Relaxed structures from a DFT study of these cases:
- an O vacancy near the interface of amorphous HfO2 on amorphous In2O3
- an O vacancy with added F near the interface of amorphous HfO2 on amorphous In2O3

They can include metastable forms and reference structures, such as a clean host or a free molecule. Learned potentials proposed many of the starting structures, and made any amorphous part.

A periodic cell (FHf40In52O158, charge +1), relaxed in r2SCAN:
251
Lattice="11 0 0 0 11 0 0 0 26.2338" pbc="T T T"
O 7.766 3.713 0.014
O 9.559 7.116 0.228
Hf 7.731 8.088 0.207
Hf 5.801 5.337 0.342
O 5.841 9.391 0.299
O 0.003 4.546 0.435
In 1.884 5.602 0.393
O 4.045 6.283 0.449
In 9.807 0.217 0.645
O 1.043 0.815 0.588
O 7.712 0.907 0.749
O 2.712 3.635 0.993
O 2.725 9.663 1.109
In 4.182 8.206 1.163
In 5.726 0.286 1.422
In 0.755 2.874 1.427
O 3.776 1.23 1.603
O 6.753 6.933 1.57
O 8.685 9.368 1.61
In 10.788 8.274 1.843
O 9.902 1.96 1.933
O 1.598 7.145 1.9
In 7.916 2.836 2.081
O 5.604 4.516 2.145
In 2.116 0.129 2.487
O 6.107 1.951 2.671
In 4.201 3.009 2.716
O 1.004 4.771 2.955
O 0.257 10.087 3.067
O 8.197 4.644 3.214
O 4.421 7.431 3.183
O 1.373 1.96 3.318
In 7.59 9.237 3.321
O 5.683 10.171 3.292
In 6.372 5.994 3.454
In 10.127 5.353 3.63
In 2.512 6.328 3.572
O 9.976 7.445 3.645
In 10.307 1.429 3.984
O 8.27 1.947 4.108
O 3.499 4.498 4.151
O 7.091 7.65 4.458
O 2.749 10.519 4.508
In 6.37 0.933 4.614
O 4.359 2.024 4.662
In 1.559 3.641 4.701
In 4.302 8.995 4.695
O 10.413 3.445 4.809
O 2.335 7.875 4.916
In 0.844 9.464 5.036
O 7.969 10.414 4.971
In 8.214 3.67 5.375
O 6.335 5.101 5.428
In 8.848 7.545 5.597
O 10.813 0.435 5.721
O 9.197 5.532 5.704
O 1.242 5.612 5.674
In 4.779 3.75 5.836
In 3.251 0.891 6.118
O 6.704 2.462 6.201
O 5.193 10.78 6.203
O 1.87 2.613 6.439
O 10.293 8.799 6.417
O 4.593 7.983 6.562
In 9.086 10.545 6.685
In 2.582 6.872 6.894
F 1.836 9.143 6.929
In 10.712 4.92 7.013
O 4.068 5.267 7.226
In 5.929 6.366 7.192
O 7.533 7.866 7.205
O 4.276 2.412 7.47
O 9.667 3.078 7.511
In 0.362 1.647 7.586
O 2.054 0.307 7.736
In 6.041 1.377 7.844
In 5.745 9.371 7.836
O 7.484 10.791 8.093
O 1.393 4.809 8.229
O 10.251 0.033 8.418
In 2.97 3.611 8.521
O 10.042 6.305 8.48
O 7.226 5.164 8.614
In 0.428 9.163 8.611
O 1.668 7.456 8.701
O 4.762 10.981 9.025
In 8.217 7.158 9.101
O 5.863 7.683 9.096
In 8.644 3.482 9.338
O 1.482 2.215 9.485
O 6.636 2.399 9.594
In 2.701 0.406 9.7
O 9.576 8.806 9.676
In 0.767 5.932 9.839
In 8.692 10.79 9.979
O 4.003 4.194 10.199
O 10.305 4.422 10.181
In 5.992 4.472 10.191
O 1.431 9.916 10.384
O 9.319 1.814 10.632
In 5.631 0.812 10.839
O 6.697 9.987 10.875
In 0.315 2.836 11.145
O 7.883 7.313 11.19
O 3.533 7.418 11.247
In 5.648 8.02 11.154
O 7.771 4.267 11.331
O 3.664 1.096 11.407
O 0.445 7.133 11.499
O 1.64 4.72 11.576
O 5.697 5.917 11.73
In 9.676 8.252 11.808
In 1.964 8.595 11.897
In 3.632 5.41 11.988
O 9.053 10.283 12.037
In 8.267 2.597 12.44
O 6.727 1.201 12.512
O 0.98 1.602 12.808
In 7.625 5.88 12.754
O 10.203 3.674 12.88
In 3.042 2.232 13.045
In 0.187 5.509 12.994
O 4.436 3.71 13.131
O 5.82 8.656 13.186
In 7.167 10.249 13.181
O 0.211 9.027 13.306
O 9.461 6.799 13.426
In 10.329 10.886 13.542
O 3.124 9.071 13.56
O 9.253 1.595 14.036
O 7.189 3.509 14.186
O 3.951 6.105 14.16
O 1.552 3.993 14.257
O 3.641 1.03 14.625
Hf 0.133 2.649 14.616
O 6.668 6.047 14.592
O 8.794 9.409 14.627
Hf 4.529 8.108 14.727
Hf 5.382 4.332 14.822
O 0.759 6.461 14.779
In 2.243 10.452 14.811
O 6.879 0.364 15.143
Hf 10.438 8.022 15.147
O 0.495 0.55 15.188
Hf 2.422 5.527 15.534
Hf 7.924 2.22 15.624
O 9.676 3.652 15.643
O 1.193 8.864 15.721
O 6.222 8.472 15.816
O 3.578 3.873 15.932
O 3.862 9.765 16.08
Hf 4.922 0.635 16.201
O 5.888 2.618 16.267
O 9.195 6.545 16.256
O 3.349 7.206 16.34
Hf 7.131 6.849 16.467
Hf 8.058 10.082 16.481
O 9.129 0.833 16.593
O 0.886 2.473 16.613
O 5.684 5.368 16.726
O 10.019 9.335 16.876
Hf 9.389 4.75 17.28
Hf 0.083 0.796 17.42
O 1.735 5.076 17.378
Hf 2.272 8.546 17.383
O 8.038 3.242 17.476
O 6.251 10.742 17.49
O 3.649 1.181 17.633
Hf 2.565 3.144 17.656
O 7.827 8.385 17.762
O 1.488 10.428 17.891
Hf 6.238 3.992 18.011
O 0.657 7.498 18.103
O 7.648 5.624 18.247
O 4.395 3.451 18.557
O 10.601 4.468 18.783
Hf 9.926 8.63 18.812
O 8.493 10.389 18.817
O 1.484 1.694 18.959
O 10.062 1.586 19.05
Hf 6.579 9.688 19.129
O 3.171 9.075 19.18
O 5.837 7.851 19.334
Hf 2.92 0.174 19.372
Hf 1.204 5.841 19.351
O 3.138 6.298 19.543
O 2.126 3.909 19.641
O 9.055 7.207 19.893
O 4.963 10.722 19.92
Hf 0.225 2.946 20.137
O 6.139 4.461 20.086
Hf 7.148 6.404 20.198
O 10.504 9.919 20.245
Hf 8.941 0.604 20.441
Hf 4.095 3.672 20.527
Hf 4.03 7.695 20.469
O 7.205 1.802 20.603
O 0.5 7.433 20.614
O 3.672 1.708 20.785
O 7.194 10.25 21.065
O 0.276 4.914 21.18
O 1.923 10.772 21.21
O 8.434 5.137 21.273
O 9.574 2.497 21.365
Hf 5.622 0.782 21.535
O 5.477 6.66 21.451
Hf 0.851 9.107 21.703
Hf 7.454 3.498 21.837
Hf 9.907 6.531 21.82
O 1.084 2.471 21.995
O 3.193 4.715 21.978
O 7.803 7.591 21.992
O 2.796 8.106 22.004
O 5.373 2.852 22.157
O 9.333 0.128 22.392
O 10.025 8.525 22.619
O 4.262 10.928 22.74
Hf 2.463 1.065 22.825
Hf 8.063 9.553 22.886
Hf 1.321 4.437 22.996
O 0.713 6.48 23.149
O 6.45 4.805 23.172
Hf 10.222 1.801 23.31
Hf 6.431 6.83 23.332
O 6.794 0.343 23.546
O 8.202 2.812 23.549
Hf 4.446 4.391 23.614
O 6.155 8.86 23.612
O 2.998 2.814 23.812
O 1.181 9.066 23.794
O 0.809 0.622 23.857
O 9.299 6.262 23.878
O 4.513 6.452 23.856
Hf 2.625 7.325 23.943
O 10.769 3.669 24.019
O 2.503 5.215 24.501
Hf 5.032 10.304 24.531
Hf 10.489 7.873 24.654
O 8.599 8.992 24.781
O 3.143 0.42 24.862
O 3.538 8.881 24.968
O 9.344 1.157 25.053
Hf 7.406 1.779 25.108
O 6.895 6.566 25.326
In 9.419 4.772 25.354
O 5.037 3.805 25.471
Hf 1.756 10.115 25.545
O 5.484 1.071 25.62
O 1.294 7.351 25.555
In 3.565 2.219 25.879
O 10.873 9.479 26.222

A periodic cell (FHf40In52O158, charge +1), relaxed in r2SCAN:
251
Lattice="11 0 0 0 11 0 0 0 26.2338" pbc="T T T"
O 10.893 9.508 0.005
Hf 7.737 8.147 0.201
Hf 5.634 5.469 0.328
O 9.543 7.157 0.253
O 5.847 9.471 0.268
O 10.994 4.593 0.438
In 1.833 5.699 0.529
O 3.935 6.43 0.52
In 9.836 0.244 0.616
O 1.076 0.847 0.566
O 7.737 0.895 0.742
O 2.734 3.688 0.99
O 2.793 9.694 1.101
In 5.739 0.353 1.387
In 0.781 2.913 1.402
In 4.3 8.294 1.356
O 3.797 1.284 1.591
O 6.57 7.173 1.643
O 8.691 9.356 1.654
O 9.922 1.992 1.877
In 10.753 8.34 1.877
In 7.944 2.865 2.043
O 1.542 7.261 2.034
O 5.611 4.6 2.112
In 2.139 0.158 2.441
O 6.115 2.022 2.647
In 4.204 3.076 2.693
O 1.068 4.784 2.907
O 8.28 4.703 3.077
O 0.226 10.185 3.082
O 5.646 10.179 3.231
O 1.398 1.961 3.285
O 4.287 7.508 3.345
In 7.488 9.159 3.296
In 6.523 5.934 3.446
In 10.189 5.333 3.602
In 2.4 6.435 3.722
O 10.061 7.455 3.717
In 10.312 1.408 3.89
O 8.274 1.963 4.085
O 3.538 4.518 4.187
In 6.373 0.929 4.55
O 7.163 7.577 4.502
O 2.71 10.549 4.485
O 4.358 1.985 4.641
O 10.451 3.418 4.709
In 1.596 3.608 4.656
In 4.279 9.04 4.812
O 7.926 10.382 4.925
In 0.843 9.59 5.05
O 2.286 8.016 5.243
O 6.475 4.987 5.405
In 8.346 3.585 5.474
O 1.302 5.569 5.588
In 8.993 7.545 5.587
O 10.727 0.468 5.682
O 9.295 5.516 5.706
In 4.86 3.679 5.799
In 3.207 0.871 6.101
O 6.715 2.37 6.202
O 5.119 10.66 6.15
O 1.845 2.603 6.465
O 10.428 8.882 6.504
O 4.674 7.854 6.593
In 9.008 10.549 6.644
In 2.756 6.634 6.854
In 10.798 4.975 7.059
In 6.117 6.303 7.126
O 4.266 5.14 7.229
O 7.691 7.851 7.181
O 9.626 3.114 7.354
In 0.315 1.61 7.501
O 4.213 2.292 7.464
O 1.861 10.875 7.525
In 6.01 1.313 7.829
In 5.76 9.286 7.845
O 7.42 10.726 8.06
O 1.686 5.174 8.167
F 1.88 7.909 8.299
O 10.107 0.132 8.389
In 2.988 3.606 8.516
O 10.255 6.481 8.461
O 7.333 5.119 8.596
In 0.326 9.313 8.555
O 4.728 10.899 8.963
In 8.341 7.134 9.089
O 6.026 7.596 9.059
O 1.53 2.141 9.321
In 8.619 3.372 9.283
In 2.705 0.355 9.476
O 6.59 2.37 9.56
O 9.601 8.857 9.723
O 10.464 4.065 9.811
In 0.68 5.702 9.879
In 8.607 10.766 10.008
O 4.016 4.248 10.175
In 6.019 4.505 10.177
O 1.421 9.955 10.301
O 9.258 1.735 10.636
In 5.581 0.788 10.814
O 6.669 9.984 10.804
In 0.321 2.697 11.114
O 3.661 7.531 11.078
In 5.742 7.988 11.118
O 0.543 7.314 11.177
O 7.959 7.279 11.179
O 3.599 1.051 11.288
O 7.828 4.242 11.276
O 1.589 4.577 11.498
O 5.717 5.899 11.736
In 2.235 8.827 11.815
In 3.577 5.52 11.939
In 9.691 8.282 11.863
O 8.97 10.273 12.087
In 8.242 2.564 12.424
O 1.346 6.96 12.39
O 6.656 1.199 12.495
In 7.653 5.838 12.743
O 1.04 1.585 12.816
O 10.203 3.584 12.835
In 3.092 2.212 12.966
O 4.389 3.768 13.103
In 0.204 5.353 13.197
O 5.844 8.635 13.163
In 7.109 10.268 13.215
O 0.173 9.037 13.313
O 9.548 6.724 13.361
O 3.219 9.23 13.551
In 10.218 10.816 13.657
O 9.233 1.582 14.04
O 3.891 6.173 14.115
O 7.186 3.503 14.159
O 1.532 4.003 14.289
O 3.665 1.071 14.614
Hf 0.139 2.6 14.609
O 6.662 6.048 14.568
Hf 4.539 8.14 14.719
O 8.766 9.368 14.659
Hf 5.381 4.331 14.794
In 2.247 10.507 14.838
O 0.657 6.353 15.049
O 6.883 0.369 15.146
O 0.475 0.541 15.206
Hf 10.49 8.013 15.183
Hf 7.933 2.232 15.628
O 9.69 3.647 15.627
Hf 2.449 5.546 15.579
O 1.247 8.857 15.69
O 6.215 8.486 15.808
O 3.588 3.881 15.923
O 3.868 9.792 16.09
Hf 4.93 0.653 16.207
O 9.156 6.55 16.243
O 5.899 2.632 16.258
O 3.398 7.222 16.356
Hf 7.121 6.857 16.461
Hf 8.062 10.079 16.501
O 9.135 0.835 16.591
O 0.905 2.47 16.608
O 5.688 5.366 16.703
O 10.037 9.328 16.883
Hf 9.403 4.766 17.261
Hf 0.094 0.806 17.438
O 1.817 5.085 17.434
Hf 2.296 8.56 17.386
O 8.05 3.261 17.468
O 6.26 10.757 17.496
O 3.663 1.194 17.641
Hf 2.581 3.143 17.669
O 7.811 8.388 17.769
O 1.514 10.44 17.877
Hf 6.248 4.01 18.008
O 0.685 7.511 18.117
O 7.646 5.636 18.246
O 4.408 3.467 18.562
O 10.624 4.49 18.764
Hf 9.944 8.635 18.824
O 8.505 10.389 18.814
O 10.065 1.607 19.044
O 1.489 1.696 18.964
Hf 6.583 9.693 19.134
O 3.173 9.068 19.202
Hf 2.931 0.176 19.384
Hf 1.228 5.851 19.373
O 5.838 7.859 19.369
O 3.168 6.281 19.601
O 2.135 3.904 19.663
O 9.067 7.21 19.896
O 4.968 10.732 19.92
Hf 0.234 2.965 20.14
O 6.143 4.485 20.088
Hf 7.154 6.418 20.207
O 10.524 9.931 20.241
Hf 8.946 0.618 20.431
Hf 4.098 3.695 20.533
Hf 4.042 7.698 20.514
O 7.212 1.814 20.591
O 0.511 7.447 20.633
O 3.679 1.723 20.785
O 7.204 10.259 21.057
O 0.288 4.93 21.185
O 1.941 10.774 21.215
O 8.438 5.152 21.287
O 9.584 2.51 21.352
Hf 5.632 0.796 21.537
O 5.495 6.67 21.505
Hf 0.863 9.117 21.724
Hf 7.461 3.505 21.832
Hf 9.912 6.547 21.832
O 1.091 2.486 22
O 3.204 4.74 21.995
O 7.815 7.611 21.989
O 2.797 8.09 22.043
O 5.382 2.869 22.154
O 9.344 0.138 22.373
O 10.029 8.54 22.631
O 4.269 10.938 22.73
Hf 2.482 1.081 22.823
Hf 8.066 9.572 22.882
Hf 1.329 4.46 23.024
O 6.474 4.797 23.201
O 0.673 6.478 23.198
Hf 10.244 1.805 23.289
Hf 6.498 6.818 23.368
O 6.799 0.339 23.515
O 8.222 2.796 23.519
Hf 4.456 4.412 23.619
O 6.181 8.848 23.641
O 0.827 0.614 23.833
O 3.006 2.836 23.818
O 1.174 9.056 23.812
O 9.236 6.292 23.889
O 10.771 3.671 24.022
O 4.572 6.451 23.954
Hf 2.643 7.326 23.996
O 2.508 5.241 24.521
Hf 5.047 10.318 24.529
Hf 10.494 7.883 24.672
O 8.609 9.031 24.795
O 3.158 0.442 24.861
O 3.545 8.92 24.92
O 9.367 1.138 25.02
Hf 7.443 1.789 25.099
In 9.418 4.773 25.339
O 6.911 6.57 25.405
O 5.006 3.884 25.508
Hf 1.793 10.109 25.543
O 5.501 1.133 25.584
O 1.298 7.388 25.595
In 3.562 2.251 25.872
O 7.838 3.633 26.199

A periodic cell (FHf40In52O158, charge +1), relaxed in HSE06:
251
Lattice="11 0 0 0 11 0 0 0 26.2338" pbc="T T T"
O 10.876 9.5 0.027
Hf 7.728 8.11 0.249
O 9.536 7.157 0.292
O 5.792 9.429 0.311
O 0.009 4.548 0.439
Hf 5.636 5.471 0.363
In 1.825 5.662 0.529
O 3.923 6.402 0.526
In 9.832 0.227 0.637
O 1.059 0.859 0.566
O 7.745 0.851 0.749
O 2.735 3.659 0.996
O 2.721 9.724 1.088
In 4.167 8.294 1.297
In 5.749 0.32 1.413
In 0.784 2.887 1.405
O 3.811 1.272 1.615
O 6.611 7.051 1.629
O 8.66 9.316 1.711
O 9.931 1.953 1.911
In 10.754 8.311 1.896
In 7.969 2.833 2.047
O 1.547 7.232 2.013
O 5.642 4.571 2.135
In 2.124 0.166 2.448
O 6.146 1.996 2.65
In 4.237 3.065 2.696
O 1.082 4.779 2.934
O 8.371 4.674 3.025
O 0.233 10.165 3.071
O 1.392 1.961 3.288
O 4.223 7.609 3.289
O 5.682 10.206 3.282
In 6.669 5.881 3.42
In 7.512 9.192 3.388
In 10.228 5.325 3.639
In 2.412 6.45 3.718
O 10.156 7.433 3.779
In 10.328 1.441 3.934
O 8.299 2.002 4.11
O 3.552 4.526 4.168
O 7.295 7.523 4.476
O 2.677 10.576 4.516
In 6.378 0.962 4.567
In 1.65 3.601 4.649
O 4.367 2.017 4.651
O 10.509 3.412 4.79
In 4.243 9.082 4.782
In 0.814 9.565 5.016
O 7.904 10.444 4.977
O 2.267 8.013 5.231
O 6.506 4.983 5.381
In 8.374 3.571 5.516
O 1.364 5.553 5.624
O 10.727 0.473 5.702
O 9.332 5.458 5.708
In 9.052 7.483 5.679
In 4.867 3.72 5.788
In 3.219 0.89 6.129
O 6.736 2.393 6.208
O 5.089 10.702 6.156
O 1.842 2.616 6.487
O 4.723 7.898 6.51
O 10.396 8.924 6.46
In 9.009 10.555 6.676
In 2.762 6.691 6.886
In 10.906 4.861 7.019
In 6.117 6.348 7.038
O 4.298 5.205 7.2
O 7.619 7.884 7.167
O 4.249 2.351 7.431
O 9.685 3.129 7.448
In 0.348 1.57 7.532
O 1.88 10.945 7.594
In 6.034 1.363 7.838
In 5.684 9.348 7.818
O 9.973 6.543 8.094
O 7.413 10.758 8.084
O 1.731 5.15 8.201
F 2.387 8.198 8.259
O 10.13 0.105 8.412
In 3.003 3.571 8.523
O 0.198 7.174 8.491
O 7.336 5.229 8.612
In 0.366 9.295 8.581
O 4.717 10.969 8.956
In 8.146 7.301 9.138
O 5.931 7.723 9.107
In 8.708 3.521 9.344
O 1.529 2.159 9.377
O 6.633 2.423 9.547
In 2.677 0.306 9.565
O 9.506 8.89 9.726
O 10.53 4.336 9.883
In 0.96 5.835 9.989
In 8.62 10.816 10.027
In 6.037 4.522 10.13
O 4.049 4.201 10.171
O 1.416 9.862 10.348
O 9.313 1.834 10.617
In 5.607 0.841 10.782
O 6.639 10.019 10.854
In 0.327 2.816 11.111
O 7.901 7.329 11.218
O 3.475 7.376 11.226
In 5.589 8.015 11.155
O 3.639 1.052 11.28
O 7.824 4.283 11.282
O 0.454 7.112 11.512
O 1.695 4.699 11.63
O 5.723 5.918 11.695
In 9.682 8.267 11.831
In 1.948 8.591 11.918
In 3.688 5.401 12.015
O 8.98 10.284 12.095
O 6.699 1.236 12.45
In 8.261 2.611 12.427
In 7.64 5.883 12.741
O 1.086 1.725 12.778
O 10.212 3.681 12.826
In 3.133 2.149 12.957
O 4.419 3.697 13.134
In 0.196 5.5 13.065
In 7.073 10.286 13.146
O 5.771 8.676 13.16
O 0.175 9.033 13.302
O 9.475 6.782 13.427
O 3.101 9.093 13.545
In 10.163 10.791 13.716
O 9.255 1.613 14.012
O 7.179 3.468 14.172
O 3.97 6.104 14.174
O 1.467 4.099 14.322
O 3.67 1.002 14.586
Hf 0.145 2.653 14.568
O 6.705 5.995 14.581
Hf 4.498 8.123 14.741
O 8.778 9.36 14.665
Hf 5.39 4.314 14.827
O 0.788 6.518 14.8
In 2.233 10.462 14.801
O 6.884 0.344 15.122
O 0.497 0.562 15.139
Hf 10.445 8 15.189
Hf 7.934 2.216 15.619
Hf 2.43 5.532 15.556
O 9.671 3.619 15.652
O 1.178 8.908 15.734
O 6.201 8.431 15.792
O 3.578 3.872 15.931
O 3.852 9.776 16.066
Hf 4.918 0.634 16.201
O 5.893 2.608 16.262
O 9.197 6.518 16.273
O 3.334 7.236 16.339
Hf 7.131 6.829 16.459
Hf 8.045 10.063 16.502
O 9.14 0.804 16.565
O 0.911 2.458 16.585
O 5.691 5.35 16.713
O 9.992 9.299 16.903
Hf 9.383 4.723 17.287
Hf 0.091 0.814 17.418
O 1.753 5.077 17.397
Hf 2.249 8.567 17.39
O 8.025 3.225 17.478
O 6.243 10.727 17.478
O 3.643 1.173 17.625
Hf 2.567 3.142 17.657
O 7.78 8.369 17.766
O 1.476 10.438 17.916
Hf 6.235 3.986 18.019
O 0.654 7.499 18.117
O 7.636 5.609 18.252
O 4.397 3.436 18.57
O 10.609 4.457 18.779
Hf 9.914 8.617 18.839
O 8.477 10.373 18.816
O 10.073 1.571 19.044
O 1.492 1.705 18.951
Hf 6.563 9.681 19.135
O 3.174 9.078 19.187
Hf 2.916 0.174 19.389
Hf 1.202 5.838 19.366
O 5.825 7.854 19.389
O 2.131 3.91 19.649
O 3.125 6.31 19.575
O 9.021 7.208 19.916
O 4.967 10.734 19.924
Hf 0.234 2.943 20.143
O 6.125 4.463 20.093
Hf 7.129 6.4 20.23
O 10.486 9.911 20.263
Hf 8.948 0.586 20.442
Hf 4.089 3.663 20.54
Hf 4.012 7.7 20.508
O 7.213 1.794 20.622
O 0.462 7.436 20.624
O 3.659 1.7 20.806
O 7.196 10.234 21.066
O 0.275 4.907 21.18
O 1.918 10.755 21.219
O 8.423 5.127 21.292
O 9.6 2.458 21.356
O 5.46 6.665 21.498
Hf 5.639 0.769 21.553
Hf 0.833 9.098 21.735
Hf 9.894 6.524 21.847
Hf 7.436 3.491 21.853
O 1.097 2.471 22.002
O 3.197 4.711 21.991
O 7.794 7.566 22.032
O 2.762 8.091 22.034
O 5.373 2.844 22.157
O 9.33 0.105 22.391
O 10.004 8.504 22.648
O 4.263 10.925 22.743
Hf 2.492 1.075 22.816
Hf 8.048 9.543 22.903
Hf 1.323 4.442 23.011
O 6.44 4.796 23.191
O 0.694 6.465 23.156
Hf 10.241 1.772 23.292
Hf 6.425 6.821 23.378
O 6.785 0.318 23.531
O 8.216 2.767 23.524
Hf 4.429 4.399 23.638
O 6.147 8.848 23.636
O 0.839 0.592 23.836
O 3.011 2.818 23.828
O 1.135 9.034 23.828
O 9.295 6.24 23.93
O 4.516 6.447 23.94
O 10.775 3.634 24.016
Hf 2.592 7.312 23.993
O 2.492 5.216 24.511
Hf 5.021 10.302 24.549
Hf 10.466 7.859 24.697
O 8.575 8.985 24.811
O 3.162 0.451 24.87
O 3.494 8.92 24.937
O 9.373 1.109 25.03
Hf 7.451 1.752 25.111
In 9.443 4.705 25.339
O 6.876 6.569 25.392
O 5.014 3.877 25.517
Hf 1.748 10.152 25.52
O 5.51 1.1 25.614
O 1.256 7.32 25.588
In 3.588 2.241 25.889
O 7.878 3.579 26.204

A periodic cell (FHf40In52O158, charge +1), relaxed in HSE06:
251
Lattice="11 0 0 0 11 0 0 0 26.2338" pbc="T T T"
O 10.868 9.492 0.026
O 9.526 7.152 0.297
Hf 7.719 8.102 0.258
O 5.774 9.424 0.313
Hf 5.615 5.48 0.362
O 1.049 0.854 0.548
O 10.993 4.545 0.467
O 3.898 6.397 0.523
In 9.818 0.212 0.632
In 1.811 5.66 0.563
O 7.743 0.818 0.732
O 2.728 3.652 0.983
O 2.707 9.743 1.075
In 4.126 8.292 1.281
In 5.744 0.309 1.404
In 0.784 2.859 1.364
O 3.813 1.274 1.616
O 6.577 7.061 1.633
O 8.644 9.29 1.737
O 9.925 1.941 1.898
In 10.742 8.315 1.898
In 7.983 2.853 2.019
O 1.551 7.272 2.006
O 5.651 4.565 2.125
In 2.114 0.168 2.442
O 6.167 1.999 2.611
In 4.253 3.055 2.698
O 8.416 4.725 2.894
O 1.134 4.826 2.942
O 0.201 10.191 3.07
O 1.393 1.974 3.259
O 4.168 7.628 3.278
O 5.659 10.222 3.303
In 6.712 5.853 3.403
In 7.47 9.184 3.405
In 10.241 5.295 3.614
In 2.37 6.494 3.744
O 10.24 7.411 3.796
In 10.33 1.444 3.919
O 8.308 2.072 4.103
O 3.6 4.463 4.19
In 6.425 1.006 4.525
O 7.354 7.488 4.457
O 2.634 10.592 4.503
In 1.681 3.596 4.63
O 4.43 1.944 4.666
O 10.542 3.415 4.764
In 4.21 9.084 4.769
In 0.781 9.588 5.021
O 7.871 10.479 4.964
O 2.241 8.046 5.29
O 6.568 4.902 5.354
In 8.412 3.543 5.598
O 1.45 5.54 5.633
O 10.678 0.506 5.71
O 9.381 5.438 5.718
In 9.126 7.469 5.654
In 4.907 3.658 5.807
In 3.188 0.869 6.137
O 6.763 2.316 6.258
O 4.906 10.55 6.282
O 4.752 7.727 6.372
O 1.853 2.591 6.466
O 10.356 8.983 6.456
In 8.941 10.577 6.699
In 2.831 6.66 6.9
In 10.965 4.887 7.021
In 6.198 6.296 6.991
O 4.376 5.127 7.239
O 7.731 7.714 7.152
O 4.25 2.281 7.448
In 0.332 1.594 7.518
O 9.711 3.166 7.452
O 1.823 10.918 7.644
In 6.014 1.249 7.871
In 5.065 9.189 7.944
O 10.279 6.668 8.069
O 7.432 10.762 8.15
O 1.786 5.147 8.213
F 3.008 8.269 8.289
O 10.1 0.175 8.428
O 0.52 7.333 8.424
In 3.061 3.568 8.532
O 7.395 5.21 8.638
In 0.323 9.421 8.591
In 8.166 7.336 9.119
O 5.923 7.716 9.095
O 4.619 10.954 9.054
O 1.514 2.202 9.371
In 8.714 3.534 9.359
In 2.615 0.37 9.642
O 6.584 2.399 9.567
O 9.513 8.907 9.712
O 10.533 4.384 9.88
In 0.987 5.861 9.978
In 8.567 10.841 10.02
In 6.047 4.522 10.13
O 4.06 4.212 10.194
O 1.411 9.862 10.367
O 9.308 1.868 10.627
In 5.565 0.874 10.845
O 6.58 10.029 10.914
In 0.314 2.852 11.115
O 7.911 7.338 11.192
O 3.473 7.381 11.232
In 5.598 8.024 11.164
O 3.6 1.126 11.335
O 7.821 4.292 11.3
O 0.443 7.12 11.495
O 1.696 4.715 11.632
O 5.732 5.932 11.693
In 9.682 8.284 11.819
In 1.947 8.589 11.932
In 3.699 5.411 12.024
O 8.977 10.297 12.073
In 8.256 2.623 12.442
O 6.71 1.241 12.481
In 7.638 5.904 12.74
O 1.043 1.72 12.775
O 10.206 3.702 12.839
In 3.078 2.211 13.021
O 4.429 3.71 13.146
In 0.193 5.512 13.054
O 5.787 8.65 13.186
In 7.073 10.281 13.155
O 0.177 9.04 13.295
O 9.472 6.803 13.419
O 3.109 9.1 13.55
In 10.172 10.809 13.689
O 9.253 1.619 14.019
O 7.182 3.473 14.191
O 3.967 6.111 14.179
O 1.496 4.07 14.305
O 3.65 1.018 14.608
Hf 0.135 2.657 14.577
O 6.707 6.001 14.586
O 8.78 9.376 14.654
Hf 5.397 4.319 14.837
O 0.779 6.501 14.797
Hf 4.502 8.124 14.75
In 2.232 10.462 14.81
O 6.879 0.344 15.133
O 0.492 0.561 15.14
Hf 10.439 8.003 15.182
Hf 7.93 2.213 15.629
Hf 2.429 5.529 15.556
O 9.671 3.623 15.66
O 1.178 8.896 15.729
O 6.203 8.434 15.809
O 3.58 3.873 15.937
O 3.853 9.776 16.07
Hf 4.915 0.635 16.208
O 5.892 2.607 16.274
O 9.196 6.52 16.272
O 3.33 7.229 16.346
Hf 7.131 6.828 16.466
Hf 8.043 10.062 16.502
O 9.138 0.802 16.57
O 0.91 2.458 16.587
O 5.692 5.351 16.721
O 9.988 9.291 16.896
Hf 9.381 4.726 17.293
Hf 0.091 0.812 17.418
O 1.749 5.073 17.396
Hf 2.243 8.559 17.394
O 8.027 3.225 17.485
O 6.241 10.726 17.485
O 3.644 1.171 17.635
Hf 2.567 3.14 17.66
O 7.784 8.366 17.774
O 1.476 10.434 17.909
Hf 6.235 3.984 18.025
O 0.648 7.494 18.12
O 7.636 5.608 18.257
O 4.396 3.435 18.573
O 10.608 4.453 18.781
Hf 9.905 8.612 18.835
O 8.477 10.37 18.814
O 10.072 1.565 19.044
O 1.49 1.699 18.951
Hf 6.561 9.675 19.137
O 3.167 9.071 19.189
Hf 2.914 0.167 19.39
Hf 1.201 5.833 19.369
O 5.822 7.847 19.391
O 2.13 3.905 19.649
O 3.122 6.308 19.576
O 9.02 7.204 19.92
O 4.963 10.723 19.928
Hf 0.232 2.937 20.142
O 6.124 4.459 20.097
Hf 7.126 6.397 20.237
O 10.483 9.901 20.261
Hf 8.948 0.579 20.44
Hf 4.089 3.655 20.542
Hf 4.009 7.696 20.512
O 7.211 1.785 20.619
O 0.463 7.427 20.629
O 3.654 1.692 20.809
O 7.197 10.225 21.065
O 0.273 4.898 21.18
O 1.914 10.747 21.218
O 8.423 5.119 21.291
O 9.6 2.45 21.353
O 5.456 6.663 21.504
Hf 5.64 0.76 21.554
Hf 0.829 9.089 21.736
Hf 7.434 3.484 21.849
Hf 9.894 6.516 21.847
O 1.093 2.463 22.002
O 3.197 4.706 21.988
O 7.791 7.558 22.035
O 2.758 8.083 22.04
O 5.373 2.835 22.155
O 9.33 0.096 22.39
O 10 8.496 22.651
O 4.261 10.913 22.74
Hf 2.494 1.069 22.81
Hf 8.046 9.535 22.903
Hf 1.322 4.434 23.012
O 6.439 4.789 23.189
O 0.688 6.453 23.155
Hf 10.241 1.765 23.288
Hf 6.425 6.813 23.384
O 6.782 0.307 23.523
O 8.217 2.751 23.513
Hf 4.426 4.395 23.637
O 6.142 8.84 23.637
O 0.84 0.58 23.831
O 3.013 2.812 23.822
O 1.126 9.019 23.833
O 9.289 6.231 23.933
O 10.779 3.623 24.026
O 4.516 6.441 23.952
Hf 2.584 7.299 24
O 2.492 5.207 24.505
Hf 5.014 10.292 24.548
Hf 10.458 7.849 24.701
O 8.564 8.977 24.816
O 3.162 0.448 24.865
O 3.483 8.912 24.943
O 9.377 1.096 25.022
Hf 7.453 1.734 25.1
In 9.444 4.699 25.342
O 6.874 6.56 25.4
O 5.014 3.877 25.517
Hf 1.736 10.16 25.505
O 5.508 1.093 25.607
O 1.24 7.291 25.588
In 3.597 2.24 25.883
O 7.886 3.553 26.181
